Relaxed structures from a DFT study of a Si dangling bond (backed by two N and one O) near the interface of SiO2 on Si3N4

They can include metastable forms and reference structures, such as a clean host or a free molecule. Learned potentials proposed many of the starting structures, and made any amorphous part.

A periodic cell (H21N162O150Si194, charge -1), relaxed in HSE06:
527
Lattice="11.3 11.3 0 -11.3 11.3 0 0.0291 0.0511 25.4063" pbc="T T T"
O -5.003 10.132 0.126
Si -4.45 8.615 0.234
O 6.323 10.136 0.154
Si -1.634 13.725 0.215
N 1.781 6.485 0.342
Si 6.874 8.611 0.251
Si -8.074 9.734 0.307
Si 3.22 9.729 0.306
O 10.486 10.591 0.331
O -2.287 5.884 0.364
N -0.594 7.883 0.441
O -0.951 10.611 0.422
O -2.268 17.205 0.353
N 1.798 17.774 0.35
N -0.575 19.177 0.44
Si -1.668 2.253 0.707
O 5.02 5.916 0.765
N -7.114 8.365 0.814
N 4.198 8.366 0.815
O -0.207 14.422 0.826
O 4.979 17.215 0.793
N 1.675 9.278 0.861
N 1.681 20.576 0.872
O -0.221 2.955 0.951
Si 1.152 2.034 1.064
N -7.514 11.15 1.077
N 3.794 11.139 1.086
Si 1.028 13.365 1.054
Si -5.164 16.087 1.082
Si 6.098 16.088 1.091
N -3.002 3.094 1.301
Si 3.483 3.84 1.325
Si -5.766 10.937 1.269
Si 5.519 10.902 1.29
N -2.831 14.224 1.338
Si 3.434 15.083 1.336
Si -1.293 6.623 1.409
Si -1.281 17.925 1.421
N -5.028 12.377 1.549
N 6.272 12.331 1.635
O 2.48 13.816 1.674
O -8.746 13.853 1.676
N -6.211 14.828 1.714
N 5.06 14.794 1.728
N 6.631 7.937 1.831
N -4.68 7.954 1.821
N 9.266 12.174 1.842
Si 10.625 11.131 1.889
N -0.093 5.52 2.004
Si 1.528 6.144 1.966
Si -0.868 11.105 2.006
N -0.083 16.846 2.022
Si 1.538 17.44 1.974
Si -3.453 12.749 2.113
Si 7.776 12.899 2.089
N 0.679 0.889 2.214
N 0.462 12.281 2.235
N 2.718 4.972 2.333
N 2.715 16.255 2.337
N -4.21 5.276 2.433
Si -6.262 8.434 2.371
Si 5.043 8.412 2.378
N -4.129 16.535 2.388
N -2.369 11.6 2.465
Si 1.31 9.201 2.563
Si 1.321 20.503 2.571
Si -5.736 13.461 2.681
Si 5.513 13.453 2.731
Si -3.272 3.898 2.805
N -6.083 10.071 2.785
N 5.213 10.051 2.804
Si -3.211 15.111 2.762
Si -3.915 6.921 2.947
N -2.162 7.09 2.896
N -0.27 9.748 2.885
Si -7.526 11.038 2.868
Si 3.763 11.023 2.882
Si -3.893 18.175 2.944
N -2.148 18.406 2.904
N -0.304 21.076 2.855
H -1.011 20.357 2.952
N 1.503 7.546 3.072
H -0.983 9.053 3.062
N 1.501 18.857 3.08
N -4.211 13.834 3.387
N 7.071 13.851 3.419
Si -0.321 4.626 3.452
H 3.584 6.94 3.474
N -8.902 10.198 3.504
N 2.381 10.21 3.494
Si -0.319 15.937 3.458
H 3.602 18.242 3.479
N -6.976 12.582 3.609
N 4.301 12.565 3.638
N 0.875 3.43 3.735
N -1.812 3.853 3.737
N -6.891 7.507 3.69
N 4.403 7.485 3.686
N -1.796 15.188 3.731
Si 0.718 1.699 3.826
Si 2.382 4.243 3.841
H -1.616 12.512 3.823
Si 0.625 13.039 3.845
N 0.875 14.758 3.762
Si 2.377 15.551 3.854
H -1.557 1.89 4.101
N -0.827 1.289 4.447
Si -1.652 6.719 4.53
N -0.888 12.68 4.542
Si -1.646 18.007 4.545
N -0.142 6.005 4.639
N 6.818 7.334 4.567
N -4.477 7.375 4.578
N 2.406 5.664 4.733
Si 1.343 6.922 4.713
N 2.43 16.983 4.73
N -0.128 17.32 4.655
Si 1.35 18.229 4.724
N -9.327 12.447 4.894
N 1.923 12.462 4.89
N 3.427 3.526 4.989
N 3.429 14.829 4.995
N -2.865 5.554 5.119
Si -9.396 10.724 5.088
Si 1.87 10.736 5.08
Si -7.754 13.163 5.08
Si 3.493 13.164 5.098
N -2.839 16.844 5.147
Si -6.058 7.21 5.155
Si 5.238 7.191 5.152
H -3.885 13.749 5.174
H 7.418 13.764 5.2
Si -2.257 15.282 5.429
Si -2.269 4.022 5.454
N 0.324 10.399 5.692
N 0.333 21.72 5.667
N -2.039 7.778 5.847
Si -1.016 11.617 5.799
Si 10.286 11.611 5.773
N -2.055 19.088 5.839
Si -3.518 6.85 5.92
Si -3.519 18.131 5.92
Si 3.302 4.983 5.956
N 4.858 5.661 6.025
N -3.268 14.019 5.954
N 8.064 14.011 5.959
Si 3.312 16.292 5.956
N 4.871 16.968 6.02
N 1.857 7.694 6.206
N -8.227 10.145 6.238
N 3.063 10.149 6.219
N 1.865 19.003 6.216
N -2.374 10.68 6.289
N 8.921 10.687 6.268
H -0.422 16.245 6.331
H -0.448 4.998 6.36
H -5.744 10.666 6.422
H 5.544 10.675 6.425
N 5.06 8.274 6.539
N -1.121 4.298 6.649
N -6.235 8.274 6.556
N -1.099 15.551 6.625
N -7.117 12.835 6.674
N 4.159 12.834 6.679
Si -7.942 8.526 6.797
Si 3.349 8.529 6.778
Si -2.006 9.084 6.894
Si -2.017 20.386 6.884
Si -7.016 11.134 6.963
Si 4.265 11.133 6.96
N -0.57 0.85 7.315
N -0.565 12.14 7.34
N 2.279 5.168 7.373
N -4.297 6.554 7.398
Si 0.357 10.629 7.387
N 2.285 16.469 7.37
Si -5.514 16.57 7.432
Si 5.793 16.572 7.428
N -4.309 17.857 7.397
Si 0.356 21.938 7.371
Si -3.836 13.79 7.538
Si 7.467 13.791 7.546
N 6.061 14.842 7.647
Si 1.834 6.793 7.734
N -3.607 9.158 7.742
N 7.684 9.169 7.731
Si -3.322 10.893 7.746
Si 7.977 10.898 7.737
N -5.242 14.845 7.664
Si 1.837 18.093 7.737
Si -4.972 8.134 7.848
Si 6.318 8.139 7.836
N -4.507 12.168 7.92
N 6.793 12.172 7.91
N -0.545 20.586 7.943
N -0.543 9.276 7.962
N -9.671 11.508 8.138
N 1.637 11.499 8.149
Si -6.624 13.844 8.081
Si 4.673 13.844 8.076
Si -1.045 3.795 8.24
Si -1.04 15.082 8.223
N 0.586 3.155 8.275
N 3.167 7.698 8.315
N 0.596 14.448 8.282
N 3.171 18.991 8.328
Si 0.531 1.492 8.406
Si 0.541 12.786 8.42
N -2.373 2.717 8.503
N -2.373 14.012 8.5
Si 1.958 4.062 8.628
Si 1.962 15.363 8.626
N -7.087 10.845 8.693
N 4.213 10.84 8.691
N 4.897 5.545 8.85
N 4.909 16.842 8.849
N 0.595 6.948 8.945
N -8.036 14.383 8.877
N 3.272 14.391 8.882
N 0.59 18.254 8.936
N -2.426 11.159 9.189
N 8.872 11.164 9.179
Si -5.638 11.671 9.23
Si 5.66 11.668 9.223
Si 0.245 8.599 9.302
Si 0.24 19.905 9.288
Si 4.295 7.021 9.43
Si -8.706 10.97 9.424
Si 2.598 10.963 9.434
Si 4.303 18.315 9.437
N -5.678 8.146 9.463
N 5.615 8.151 9.454
N -1.075 4.86 9.586
Si -1.889 12.755 9.571
Si 9.408 12.758 9.573
N -1.073 16.158 9.565
H -6.03 16.289 9.608
H 5.28 16.281 9.606
N -6.21 13.155 9.707
N 5.093 13.154 9.7
N 1.698 9.543 9.871
N 1.691 20.849 9.858
N -0.213 1.262 9.965
N -0.21 12.56 9.976
H -1.928 4.843 10.124
H -1.93 16.146 10.095
N 1.71 4.825 10.164
Si 0.252 5.739 10.2
N 1.712 16.134 10.159
Si 0.248 17.039 10.188
N -4.837 10.652 10.3
N 6.464 10.652 10.292
Si -7.738 13.594 10.408
Si 3.567 13.595 10.409
Si -3.25 11.184 10.674
Si 8.049 11.182 10.667
N -8.894 12.292 10.664
N 2.413 12.291 10.67
Si -5.427 9.139 10.838
Si 5.87 9.14 10.831
N -0.389 8.677 10.896
N -0.394 19.981 10.882
N 3.862 6.496 11.026
H -2.496 7.038 11.046
N -2.854 12.878 10.974
N 8.442 12.877 10.972
N 3.869 17.79 11.031
H -2.5 18.34 11.031
Si 2.931 5.022 11.344
Si 2.93 16.322 11.343
Si 0.653 0.854 11.361
Si 0.654 12.155 11.37
Si 1.178 9.209 11.465
Si 1.175 20.509 11.453
N -7.632 14.774 11.707
N 3.672 14.776 11.707
N -0.125 6.249 11.84
Si -1.32 7.535 11.771
N -0.13 17.55 11.829
Si -1.324 18.836 11.757
O -4.247 8.745 11.92
O 7.051 8.744 11.912
N -6.821 9.167 11.911
N 4.477 9.169 11.908
N -2.593 10.76 12.229
N 8.706 10.757 12.222
Si -7.531 7.634 12.311
Si 3.768 7.636 12.31
N -10.35 10.672 12.266
N 0.953 10.674 12.275
N 2.044 8.016 12.404
N 2.041 19.314 12.391
Si -2.215 12.471 12.484
Si 9.085 12.468 12.48
N -0.511 1.587 12.588
N -0.51 12.888 12.597
O 2.242 5.419 12.775
O 2.236 16.718 12.772
Si 1.16 6.615 12.932
O -5.699 16.036 12.934
O 5.607 16.037 12.939
Si 1.155 17.915 12.922
Si -3.857 9.939 12.996
Si 7.442 9.936 12.989
N -5.208 11.061 13.031
N 6.093 11.059 13.026
Si -6.776 14.832 13.249
Si 4.528 14.833 13.249
N -1.683 8.162 13.324
Si -6.68 10.236 13.309
Si 4.619 10.237 13.306
N -1.688 19.463 13.309
H -1.118 8.981 13.52
O -8.029 11.114 13.511
O 3.272 11.116 13.516
H -1.123 20.282 13.505
O -5.892 13.54 13.592
O 5.411 13.539 13.587
N 4.661 7.052 13.748
O -3.259 12.942 13.664
O 8.043 12.938 13.66
N -6.639 7.051 13.75
Si -9.591 10.743 13.784
Si 1.711 10.744 13.793
Si -5.286 5.963 13.913
O -3.84 6.755 13.892
Si -4.788 12.445 13.949
Si 6.513 12.443 13.945
Si -5.289 17.261 13.908
O -3.842 18.051 13.884
Si 0.117 1.877 14.126
Si 0.118 13.178 14.134
O 1.17 3.09 14.203
O 1.179 14.384 14.204
O 0.846 6.883 14.512
Si -2.885 7.944 14.521
O 0.84 18.186 14.502
Si -2.885 19.24 14.51
O 3.591 3.73 14.608
N -3.725 9.444 14.646
N 7.576 9.441 14.64
O -10.357 11.871 14.61
O 0.94 11.87 14.62
O 3.597 15.028 14.61
O 1.519 9.428 14.679
O 1.516 20.728 14.67
N -6.444 9.545 14.894
N 4.858 9.543 14.89
O -1.052 2.133 15.19
Si -6.777 7.918 15.239
Si 4.525 7.917 15.237
O -1.047 13.444 15.199
O -5.091 5.165 15.322
O -5.096 16.462 15.316
Si 2.237 3.294 15.418
Si 2.245 14.589 15.42
Si 1.534 19.323 15.447
Si 1.537 8.023 15.455
O -4.901 11.832 15.463
O 6.401 11.83 15.459
Si -5.009 10.194 15.625
Si 6.293 10.192 15.62
O 3.057 7.632 15.825
O 3.052 18.931 15.819
O -2.191 7.765 15.967
O -2.182 19.055 15.95
O -8.883 13.182 16.249
O -5.669 7.397 16.33
O 5.638 7.396 16.324
O 2.422 13.178 16.253
O 1.528 4.373 16.454
O 1.537 15.67 16.454
Si -4.965 5.97 16.713
Si -4.962 17.268 16.706
Si -1.058 1.981 16.79
O -0.799 5.805 16.84
Si -1.054 13.284 16.798
O -0.789 17.096 16.834
O 0.829 8.242 16.881
O 0.829 19.543 16.874
Si -2.001 6.8 17.247
O -5.141 9.967 17.237
O 6.159 9.967 17.232
O -2.542 12.847 17.171
O 8.755 12.841 17.165
Si -1.995 18.091 17.231
O 0.091 0.967 17.274
O -3.478 6.109 17.343
O 0.091 12.263 17.275
O -3.471 17.4 17.328
Si 0.207 4.668 17.394
Si -9.604 12.198 17.375
Si 1.697 12.196 17.378
Si 0.219 15.965 17.398
O -0.726 3.369 17.502
O -9.33 10.576 17.485
O 1.969 10.574 17.49
O -0.713 14.667 17.517
O -5.817 16.42 17.739
O 5.477 16.417 17.739
Si 1.222 9.249 18.104
Si 1.225 20.55 18.096
O -6.607 14.091 18.387
O 4.691 14.087 18.392
Si 7.98 13.083 18.549
Si -5.456 10.768 18.618
Si 5.842 10.767 18.613
Si -3.318 13.084 18.557
O -4.014 14.547 18.598
O 7.283 14.545 18.591
O -1.638 18.813 18.65
O -1.637 7.516 18.669
O -0.198 9.688 18.749
O -4.458 12 18.704
O 6.844 11.995 18.706
O -9.025 12.868 18.732
O 2.272 12.867 18.737
Si -5.487 15.208 18.739
Si 5.809 15.206 18.739
O -0.2 20.992 18.732
O -6.91 11.461 18.762
O 4.389 11.461 18.764
O 0.584 5.074 18.895
O 0.604 16.378 18.894
Si -7.463 12.939 19.138
Si 3.834 12.938 19.146
O 2.104 8.395 19.188
O 2.101 19.697 19.186
Si -1.318 20.142 19.544
Si -1.318 8.847 19.568
O -2.247 12.786 19.717
O 9.055 12.791 19.709
O -2.738 9.575 19.783
O 8.565 9.573 19.769
O -5.257 9.838 19.933
O 6.043 9.831 19.925
O 3.835 6.559 20.209
O -5.552 15.931 20.173
O 5.748 15.926 20.174
O 3.832 17.855 20.207
Si 0.735 4.963 20.497
Si 2.505 7.467 20.477
Si 0.743 16.263 20.498
Si 2.505 18.766 20.475
O 1.843 3.809 20.721
O -7.378 13.404 20.679
O 3.918 13.398 20.687
O 1.846 15.105 20.733
O 1.309 6.436 20.907
Si -3.927 9.839 20.868
Si 7.375 9.835 20.852
O 1.311 17.737 20.911
Si 4.84 5.612 21.08
O -0.705 8.757 21.079
Si 4.838 16.908 21.081
O -0.698 20.042 21.051
Si 8.974 12.282 21.242
O -0.649 4.54 21.284
Si -2.33 12.291 21.257
O -0.648 15.849 21.274
Si 3.132 3.24 21.512
O -3.633 11.323 21.5
O 7.67 11.317 21.49
Si 3.131 14.532 21.529
O -1.059 11.368 21.618
O 10.241 11.353 21.605
O 2.873 8.448 21.719
O 2.871 19.749 21.717
O 3.998 4.536 21.955
O -5.512 6.538 21.965
O 5.789 6.536 21.975
O -4.036 8.703 22.015
O 7.273 8.7 22.002
O -2.341 13.722 22.019
O 8.965 13.698 22.029
O 4.002 15.831 21.959
Si -0.46 21.25 22.14
Si -0.457 9.972 22.166
O -10.183 10.253 22.361
O 1.128 10.264 22.359
Si -1.245 14.845 22.446
Si -1.265 3.55 22.46
O -8.647 13.764 22.817
O 2.668 13.755 22.839
Si -4.503 7.396 22.883
Si 6.807 7.4 22.875
O 0.007 13.979 22.948
O -0.018 2.691 22.997
Si -9.114 9.199 22.967
Si 2.186 9.202 22.966
O -3.234 6.467 23.282
O -3.219 17.772 23.273
O -1.137 9.506 23.544
O -1.169 20.764 23.501
Si 1.402 2.952 23.683
O -1.992 4.321 23.684
O 1.447 4.63 23.738
Si 1.4 14.215 23.703
O -1.942 15.641 23.689
O 1.268 8.145 23.787
O 1.444 15.9 23.756
O 1.269 19.447 23.795
O 3.67 6.55 24.009
O 3.661 17.822 24.01
O -8.082 9.822 24.057
O 3.228 9.815 24.057
Si -2.984 5.354 24.447
N -5.22 7.775 24.386
N 6.113 7.786 24.389
Si -2.957 16.667 24.439
Si 2.527 5.517 24.584
Si 2.527 16.784 24.595
H 9.541 13.121 24.74
O 1.491 1.899 24.909
O 1.461 13.143 24.915
O -4.39 4.753 25.035
O -4.333 16.014 25.037
Si -6.616 7.155 25.139
Si 4.705 7.167 25.133
Si -1.382 9.295 25.129
Si -1.34 20.567 25.094
O 3.333 4.246 25.185
O 3.336 15.515 25.197
O -2.887 8.806 25.278
O 8.444 8.864 25.345
Si 1.055 8.005 25.381
Si 1.08 19.293 25.39
